Relaxed point defects in MgSeO4 (Cmcm)

Each is one defect in a periodic cell, named by the atoms that it adds and removes. Nearby atoms may have rearranged, and its site needn't be the most stable one. Unless it was free, the lattice is the bulk crystal's, which may come from another functional.

One O vacancy (Mg16O63Se16, charge +1, atomic moments summing to 0.9 μB), loosely relaxed in r2SCAN:
95
Lattice="10.8828 0 0 5.4414 -8.1953 -6.5056 5.4414 8.1953 -6.5056" pbc="T T T"
Mg 16.325 0.015 -12.996
Se 13.602 -1.202 -11.397
Se 19.048 -1.201 -11.395
O 12.222 -0.221 -11.421
O 14.935 -0.195 -11.386
O 17.713 -0.197 -11.386
O 20.427 -0.219 -11.418
O 13.589 -2.076 -10.027
O 19.061 -2.076 -10.025
O 16.323 2.019 -10.004
O 10.885 2.081 -10.042
Mg 13.611 -4.096 -9.757
Mg 19.041 -4.095 -9.758
Mg 10.885 -0.043 -9.751
Mg 16.325 0.013 -9.77
O 8.318 2.058 -9.552
O 13.452 2.058 -9.554
O 10.883 -2.023 -9.5
O 16.325 -1.983 -9.516
O 14.945 0.259 -8.162
O 17.707 0.259 -8.162
O 14.963 4.228 -8.193
O 17.692 4.229 -8.191
Se 16.328 5.19 -8.179
O 9.529 -3.88 -8.132
O 12.238 -3.879 -8.132
O 17.667 -3.854 -8.117
O 14.982 -3.85 -8.117
Se 10.883 -2.896 -8.127
Se 16.326 -2.849 -8.138
O 9.538 0.204 -8.129
O 12.232 0.203 -8.129
Se 8.2 1.2 -8.141
Se 13.568 1.201 -8.142
O 9.537 4.344 -8.125
O 12.232 4.345 -8.126
Se 10.884 5.338 -8.116
O 10.883 -2.021 -6.757
O 16.326 -1.957 -6.778
O 8.185 2.102 -6.794
O 13.586 2.103 -6.795
O 8.011 -6.08 -6.714
O 13.757 -6.079 -6.722
O 16.326 5.977 -6.749
O 10.884 6.208 -6.74
Mg 8.193 -4.058 -6.502
Mg 13.573 -4.059 -6.502
Mg 5.443 0.028 -6.494
Mg 10.885 -0.024 -6.471
Mg 8.17 4.101 -6.506
Mg 13.601 4.103 -6.508
Mg 16.322 7.902 -6.534
O 8.154 6.115 -6.261
O 13.616 6.117 -6.26
O 10.883 -6.176 -6.245
O 8.154 -2.069 -6.24
O 13.613 -2.07 -6.239
O 5.443 2.019 -6.245
O 10.885 1.984 -6.237
Se 5.442 -5.3 -5.141
Se 10.883 -5.295 -4.874
O 4.097 -4.321 -4.892
O 6.787 -4.321 -4.892
O 9.528 -4.319 -4.871
O 12.239 -4.319 -4.87
Se 8.155 -1.2 -4.864
Se 13.614 -1.201 -4.865
O 4.073 -0.204 -4.865
O 6.812 -0.204 -4.864
O 9.514 -0.225 -4.856
O 12.254 -0.225 -4.855
Se 5.443 2.895 -4.872
Se 10.885 2.872 -4.872
O 4.084 3.872 -4.876
O 6.804 3.868 -4.874
O 9.534 3.863 -4.874
O 12.236 3.863 -4.875
O 8.155 -2.093 -3.503
O 13.615 -2.094 -3.503
O 5.441 2.022 -3.498
O 10.884 1.991 -3.502
Mg 2.77 -4.091 -3.265
Mg 8.116 -4.09 -3.264
Mg 5.44 0.035 -3.232
Mg 10.884 -0.016 -3.249
O 5.441 -1.955 -2.963
O 10.887 -2.029 -2.972
O 8.191 2.095 -2.952
O 2.693 2.097 -2.946
O 1.327 0.225 -1.575
O 9.552 0.219 -1.581
O 4.044 0.263 -1.564
O 6.835 0.265 -1.568
Se 2.679 1.223 -1.578
Se 8.204 1.221 -1.584

One O vacancy (Mg16O63Se16, charge +2), loosely relaxed in r2SCAN:
95
Lattice="10.8828 0 0 5.4414 -8.1953 -6.5056 5.4414 8.1953 -6.5056" pbc="T T T"
Mg 10.893 -0.004 -13.006
Se 13.621 -1.184 -11.387
Se 19.052 -1.196 -11.387
O 9.524 -0.209 -11.384
O 12.276 -0.18 -11.387
O 14.972 -0.199 -11.386
O 17.702 -0.209 -11.387
O 13.632 -2.072 -10.018
O 19.059 -2.084 -10.017
O 10.695 2.013 -9.995
O 16.292 2.023 -10
Mg 10.894 -0.004 -9.766
Mg 16.325 -0.001 -9.763
Mg 19.009 4.135 -9.719
O 10.937 -1.996 -9.584
Mg 13.862 4.126 -9.579
O 16.351 -2.004 -9.493
O 8.155 2.096 -9.502
O 13.522 2.146 -9.499
O 9.618 -3.904 -8.27
O 12.289 -3.857 -8.185
Se 10.94 -2.879 -8.219
O 14.938 0.253 -8.166
O 6.835 -3.866 -8.123
O 15.009 -3.889 -8.138
Se 16.353 -2.894 -8.125
O 9.507 0.205 -8.14
O 12.235 0.234 -8.147
O 17.685 0.23 -8.134
Se 8.163 1.194 -8.121
Se 13.58 1.223 -8.14
O 6.847 4.338 -8.08
O 9.569 4.304 -8.128
O 12.278 4.33 -8.145
Se 10.912 5.3 -8.14
O 15.059 4.288 -7.995
Se 16.38 5.314 -8.045
O 13.6 -6.1 -6.764
O 8.08 -6.049 -6.766
O 10.848 -2.035 -6.828
O 8.182 2.085 -6.755
O 13.601 2.09 -6.759
O 10.909 6.189 -6.772
Mg 8.417 -4.067 -6.689
O 16.313 -2.025 -6.744
O 16.373 6.2 -6.682
Mg 13.569 -4.061 -6.545
Mg 10.879 -0.031 -6.507
Mg 16.297 -0.011 -6.506
Mg 8.212 4.104 -6.487
Mg 13.61 4.094 -6.464
Mg 10.882 8.191 -6.505
O 5.252 -6.181 -6.264
O 10.854 -6.174 -6.267
O 13.578 -2.072 -6.257
O 5.464 1.994 -6.251
O 10.877 1.983 -6.251
O 8.095 -2.174 -6.238
O 8.189 6.123 -6.249
O 13.621 6.112 -6.25
Se 5.328 -5.278 -4.875
Se 10.859 -5.315 -4.881
O 9.467 -4.35 -4.882
O 12.189 -4.303 -4.881
O 14.819 -4.331 -4.878
Se 8.132 -1.265 -4.883
Se 13.584 -1.2 -4.879
O 6.805 -0.258 -4.88
O 9.504 -0.313 -4.879
O 12.224 -0.227 -4.879
O 14.938 -0.217 -4.88
Se 5.464 2.882 -4.878
Se 10.892 2.868 -4.877
O 4.111 3.863 -4.881
O 6.814 3.867 -4.88
O 9.555 3.869 -4.88
O 12.242 3.854 -4.88
O 8.091 -2.183 -3.534
O 13.578 -2.07 -3.5
O 5.461 1.996 -3.506
O 10.876 1.984 -3.506
Mg 5.412 -0.01 -3.254
Mg 10.879 -0.031 -3.251
Mg 8.211 4.103 -3.273
Mg 13.611 4.092 -3.297
O 5.43 -2.025 -3.016
O 2.717 2.089 -3.001
O 8.179 2.084 -3.006
O 10.844 -2.037 -2.932
O 1.351 0.234 -1.612
O 6.802 0.229 -1.626
O 9.505 0.202 -1.621
O 4.053 0.25 -1.593
Se 2.697 1.223 -1.62
Se 8.163 1.193 -1.641

One O vacancy (Mg32O127Se32), loosely relaxed in r2SCAN:
191
Lattice="2.7207 4.0976 -13.0112 2.7207 12.2929 6.5056 13.6035 4.0976 0" pbc="T T T"
O 8.129 6.088 -12.764
Se 8.152 6.973 -11.394
O 6.813 7.967 -11.391
O 9.512 7.951 -11.397
O 12.26 7.963 -11.402
O 14.969 7.956 -11.446
O 16.324 10.212 -10.13
O 8.163 6.086 -10.028
O 10.885 10.183 -10.034
Mg 2.72 4.172 -9.764
Mg 5.361 8.171 -9.809
Mg 10.881 8.187 -9.766
Mg 13.688 12.27 -9.809
O 5.446 6.174 -9.516
O 10.889 6.187 -9.517
O 8.175 10.269 -9.528
O 13.598 10.273 -9.513
O 6.8 8.409 -8.16
Se 8.154 9.387 -8.158
O 6.805 12.451 -8.178
O 9.541 12.506 -8.154
O 12.244 12.517 -8.159
Se 5.444 13.416 -8.171
Se 10.893 13.497 -8.153
O 17.687 16.55 -8.176
O 4.089 4.324 -8.135
O 6.793 4.316 -8.134
Se 5.443 5.309 -8.139
O 4.072 8.417 -8.132
O 9.508 8.4 -8.148
O 12.248 8.412 -8.135
O 14.952 8.42 -8.133
Se 13.598 9.405 -8.137
O 14.971 12.51 -8.13
Se 16.322 13.495 -8.139
O 5.446 6.193 -6.771
O 10.885 6.189 -6.776
O 8.16 10.271 -6.788
O 13.597 10.289 -6.769
O 5.444 14.236 -6.76
O 10.887 14.383 -6.784
O 16.321 14.378 -6.768
Mg 2.72 4.097 -6.509
Mg 5.442 8.191 -6.523
Mg 10.878 8.188 -6.515
Mg 8.175 12.265 -6.526
Mg 13.605 12.288 -6.523
Mg 5.442 16.169 -6.529
Mg 10.889 16.379 -6.508
Mg 16.322 16.367 -6.519
O 5.443 10.189 -6.253
O 10.88 10.185 -6.255
O 8.162 14.274 -6.279
O 13.6 14.288 -6.253
O 16.325 18.374 -6.275
O 2.72 6.09 -6.243
O 8.166 6.089 -6.247
O 13.604 6.087 -6.246
Se 5.438 2.881 -4.871
O 4.085 3.865 -4.871
O 6.792 3.865 -4.874
Se 2.722 6.977 -4.878
Se 8.166 6.974 -4.881
Se 13.603 6.967 -4.877
O 4.076 7.96 -4.882
O 6.813 7.959 -4.884
O 9.521 7.957 -4.878
O 12.25 7.952 -4.876
O 14.955 7.954 -4.874
Se 5.446 11.071 -4.884
Se 10.885 11.07 -4.889
O 4.093 12.059 -4.889
O 6.8 12.054 -4.892
O 9.532 12.056 -4.889
O 12.234 12.061 -4.892
O 14.974 12.062 -4.884
Se 8.161 15.163 -4.914
Se 13.602 15.172 -4.887
O 6.797 16.149 -4.942
O 9.505 16.156 -4.9
O 12.25 16.159 -4.885
O 14.953 16.162 -4.89
Se 16.326 19.264 -4.909
O 2.721 6.095 -3.508
O 8.172 6.095 -3.509
O 13.602 6.077 -3.51
O 5.448 10.189 -3.515
O 10.886 10.19 -3.518
O 8.147 14.293 -3.54
O 13.602 14.293 -3.516
O 16.339 18.394 -3.536
Mg 5.445 8.187 -3.258
Mg 8.162 12.287 -3.264
Mg 13.602 12.293 -3.264
Mg 10.877 16.386 -3.258
Mg 16.328 16.389 -3.266
Mg 2.717 4.096 -3.245
Mg 8.169 4.1 -3.249
Mg 10.886 8.192 -3.247
O 2.697 2.088 -2.973
O 5.441 6.184 -2.992
O 10.904 6.185 -2.972
O 8.171 10.286 -2.994
O 13.603 10.293 -3.009
O 5.442 14.435 -3.005
O 10.874 14.389 -3.005
O 16.328 14.39 -3.007
O 4.088 4.313 -1.614
O 6.797 4.315 -1.628
O 9.558 4.333 -1.595
O 12.274 4.314 -1.606
Se 5.442 5.301 -1.623
Se 10.918 5.306 -1.603
O 4.073 8.421 -1.638
O 6.818 8.414 -1.63
O 9.523 8.417 -1.614
O 12.26 8.418 -1.628
O 14.946 8.417 -1.628
Se 8.168 9.404 -1.625
Se 13.603 9.418 -1.635
O 4.093 12.541 -1.648
O 6.792 12.541 -1.647
O 9.524 12.524 -1.635
O 12.231 12.524 -1.637
O 14.972 12.524 -1.637
Se 5.443 13.534 -1.648
Se 10.878 13.508 -1.634
Se 16.326 13.507 -1.64
O 12.253 16.613 -1.634
O 14.959 16.617 -1.64
Se 13.604 17.601 -1.64
O 5.455 6.187 -0.257
O 8.156 10.295 -0.262
O 13.602 10.308 -0.274
O 5.442 14.396 -0.265
O 10.881 14.39 -0.265
O 16.327 14.393 -0.273
O 2.587 2.091 -0.234
O 11.021 6.19 -0.234
Mg 2.698 4.118 0.03
Mg 8.153 4.09 0.001
Mg 5.442 8.187 -0.011
Mg 10.909 8.219 0.03
Mg 8.157 12.295 -0.006
Mg 13.601 12.297 -0.008
Mg 10.88 16.386 -0.003
Mg 16.329 16.388 -0.015
O 2.73 6.12 0.228
O 8.2 6.089 0.242
O 5.442 10.188 0.248
O 10.869 10.221 0.236
O 8.158 14.291 0.266
O 13.602 14.294 0.253
Se 13.605 6.919 1.424
O 1.353 3.881 1.591
Se 2.722 6.981 1.611
Se 8.177 6.974 1.612
O 4.076 7.968 1.616
O 6.82 7.956 1.606
O 9.518 7.967 1.62
O 12.255 7.98 1.592
Se 5.44 11.065 1.619
Se 10.875 11.083 1.619
O 4.086 12.051 1.623
O 6.784 12.062 1.622
O 9.523 12.072 1.626
O 12.227 12.074 1.617
O 14.974 12.07 1.615
Se 13.604 15.169 1.626
O 12.255 16.16 1.629
O 14.958 16.154 1.624
O 2.724 6.091 2.974
O 5.438 10.179 2.987
O 10.876 10.193 2.981
O 8.149 14.291 3.005
O 13.606 14.283 2.994
Mg 5.463 8.168 3.226
Mg 8.151 12.292 3.25
Mg 13.587 12.271 3.23
Mg 16.325 16.366 3.235
O 2.722 10.263 3.516
O 8.15 10.296 3.498
O 13.595 10.282 3.507
O 10.883 14.396 3.51
O 4.049 12.511 4.899
O 6.764 12.527 4.906
O 9.521 12.521 4.873
O 12.226 12.515 4.87
Se 5.407 13.501 4.901
Se 10.877 13.504 4.874
O 10.876 14.386 6.244

One O vacancy (Mg16O63Se16, charge +1, atomic moments summing to 0.9 μB), loosely relaxed in HSE06:
95
Lattice="10.8828 0 0 5.4414 -8.1953 -6.5056 5.4414 8.1953 -6.5056" pbc="T T T"
Mg 16.324 0.018 -12.994
Se 13.599 -1.203 -11.395
Se 19.05 -1.203 -11.393
O 12.227 -0.236 -11.417
O 14.925 -0.21 -11.385
O 17.723 -0.211 -11.385
O 20.422 -0.234 -11.415
O 13.587 -2.081 -10.039
O 19.061 -2.082 -10.038
O 16.324 2.014 -10.021
O 10.884 2.084 -10.043
Mg 16.325 0.017 -9.768
Mg 10.884 -0.058 -9.744
O 10.883 -2.032 -9.491
O 16.325 -1.978 -9.503
O 8.333 2.068 -9.542
O 13.437 2.068 -9.542
O 6.838 0.274 -8.168
O 14.932 0.274 -8.167
Se 8.205 1.208 -8.157
Se 13.565 1.208 -8.157
O 14.971 4.243 -8.193
O 17.684 4.243 -8.191
Se 16.328 5.191 -8.176
O 9.537 -3.874 -8.129
O 12.23 -3.874 -8.129
O 14.991 -3.836 -8.118
O 17.658 -3.838 -8.117
Se 10.883 -2.903 -8.129
Se 16.325 -2.846 -8.138
O 9.529 0.21 -8.128
O 12.24 0.21 -8.129
O 9.546 4.362 -8.126
O 12.225 4.363 -8.126
Se 10.885 5.343 -8.113
O 10.883 -2.022 -6.773
O 16.326 -1.95 -6.792
O 8.186 2.105 -6.815
O 13.583 2.106 -6.817
O 16.326 5.978 -6.759
O 10.885 6.217 -6.751
O 8.002 -6.075 -6.725
O 13.765 -6.075 -6.732
Mg 8.195 -4.058 -6.503
Mg 13.571 -4.059 -6.503
Mg 5.443 0.031 -6.498
Mg 10.884 -0.026 -6.474
Mg 8.172 4.098 -6.506
Mg 13.599 4.1 -6.508
Mg 16.323 7.896 -6.531
O 10.885 -6.178 -6.232
O 8.155 -2.073 -6.228
O 13.612 -2.074 -6.227
O 5.444 2.014 -6.232
O 10.886 1.977 -6.223
O 8.152 6.111 -6.245
O 13.619 6.113 -6.244
Se 5.442 -5.299 -5.154
Se 10.883 -5.296 -4.872
O 4.112 -4.33 -4.892
O 6.772 -4.33 -4.892
O 9.537 -4.328 -4.876
O 12.231 -4.329 -4.874
Se 8.155 -1.202 -4.864
Se 13.613 -1.202 -4.863
O 6.82 -0.216 -4.864
O 9.507 -0.24 -4.856
O 12.26 -0.241 -4.856
O 14.948 -0.216 -4.864
Se 5.443 2.895 -4.875
Se 10.885 2.869 -4.873
O 9.543 3.849 -4.875
O 12.228 3.848 -4.874
O 4.091 3.857 -4.876
O 6.796 3.855 -4.875
O 8.154 -2.098 -3.518
O 13.615 -2.098 -3.516
O 5.44 2.019 -3.513
O 10.884 1.988 -3.515
Mg 2.765 -4.094 -3.264
Mg 8.121 -4.093 -3.264
Mg 8.17 4.099 -3.253
Mg 13.599 4.098 -3.252
Mg 5.441 0.036 -3.231
Mg 10.883 -0.015 -3.248
O 10.887 -2.024 -2.954
O 5.443 -1.949 -2.949
O 2.691 2.101 -2.93
O 8.194 2.1 -2.937
O 1.332 0.239 -1.57
O 9.547 0.235 -1.574
O 4.033 0.28 -1.561
O 6.846 0.281 -1.565
Se 2.674 1.226 -1.574
Se 8.208 1.225 -1.581

One O vacancy (Mg16O63Se16), loosely relaxed in HSE06:
95
Lattice="10.8828 0 0 5.4414 -8.1953 -6.5056 5.4414 8.1953 -6.5056" pbc="T T T"
Mg 16.325 0.007 -12.99
Se 13.601 -1.217 -11.402
Se 19.049 -1.216 -11.402
O 12.244 -0.249 -11.439
O 14.935 -0.233 -11.388
O 17.715 -0.232 -11.388
O 20.406 -0.249 -11.438
O 10.883 2.015 -10.142
O 16.325 1.992 -10.052
O 13.589 -2.088 -10.042
O 19.059 -2.088 -10.042
Mg 10.884 0.075 -9.755
Mg 8.165 -4.089 -9.747
Mg 13.604 -4.089 -9.747
Mg 16.325 0.014 -9.744
O 10.883 -1.956 -9.468
O 16.325 -1.984 -9.496
O 8.168 2.076 -9.495
O 13.601 2.076 -9.496
O 14.971 4.266 -8.196
O 17.683 4.266 -8.195
Se 16.327 5.213 -8.184
O 9.54 -3.838 -8.125
O 12.229 -3.837 -8.125
O 14.989 -3.842 -8.13
O 17.662 -3.842 -8.13
Se 10.884 -2.858 -8.124
Se 16.326 -2.857 -8.133
O 6.818 0.244 -8.121
O 9.508 0.241 -8.123
O 12.26 0.242 -8.123
O 14.95 0.243 -8.121
Se 8.165 1.215 -8.13
Se 13.604 1.215 -8.13
O 9.543 4.351 -8.12
O 12.223 4.351 -8.12
Se 10.883 5.326 -8.117
O 10.883 -1.992 -6.759
O 16.325 -1.97 -6.785
O 8.165 2.1 -6.775
O 13.603 2.1 -6.776
O 16.325 6.019 -6.776
O 10.883 6.208 -6.759
O 8.024 -6.084 -6.737
O 13.744 -6.084 -6.741
Mg 8.141 -4.062 -6.472
Mg 13.628 -4.062 -6.473
Mg 5.443 0.014 -6.49
Mg 10.884 0.001 -6.495
Mg 8.16 4.089 -6.517
Mg 13.608 4.089 -6.518
Mg 16.324 7.945 -6.525
O 10.885 -6.19 -6.25
O 8.166 -2.06 -6.239
O 13.602 -2.06 -6.239
O 5.443 2.007 -6.217
O 10.885 1.997 -6.22
O 8.162 6.09 -6.248
O 13.605 6.091 -6.248
Se 5.443 -5.371 -5.077
Se 10.884 -5.305 -4.89
O 6.783 -4.32 -4.917
O 9.544 -4.334 -4.89
O 12.226 -4.335 -4.889
O 14.987 -4.318 -4.919
Se 8.16 -1.207 -4.866
Se 13.608 -1.207 -4.866
O 4.066 -0.226 -4.854
O 6.82 -0.226 -4.853
O 9.504 -0.231 -4.854
O 12.264 -0.231 -4.854
Se 5.443 2.888 -4.862
Se 10.885 2.879 -4.866
O 4.096 3.858 -4.866
O 6.79 3.856 -4.865
O 9.541 3.854 -4.867
O 12.229 3.854 -4.867
O 8.163 -2.108 -3.523
O 13.604 -2.107 -3.522
O 5.441 2.011 -3.502
O 10.884 1.992 -3.512
Mg 2.821 -4.131 -3.309
Mg 8.065 -4.131 -3.309
Mg 10.884 -0.014 -3.258
Mg 5.442 0.02 -3.232
O 10.885 -2.012 -2.97
O 5.442 -1.96 -2.947
O 2.703 2.104 -2.941
O 8.182 2.104 -2.944
O 1.338 0.24 -1.589
O 9.544 0.238 -1.59
O 4.035 0.269 -1.575
O 6.847 0.27 -1.575
Se 2.681 1.225 -1.586
Se 8.202 1.225 -1.589
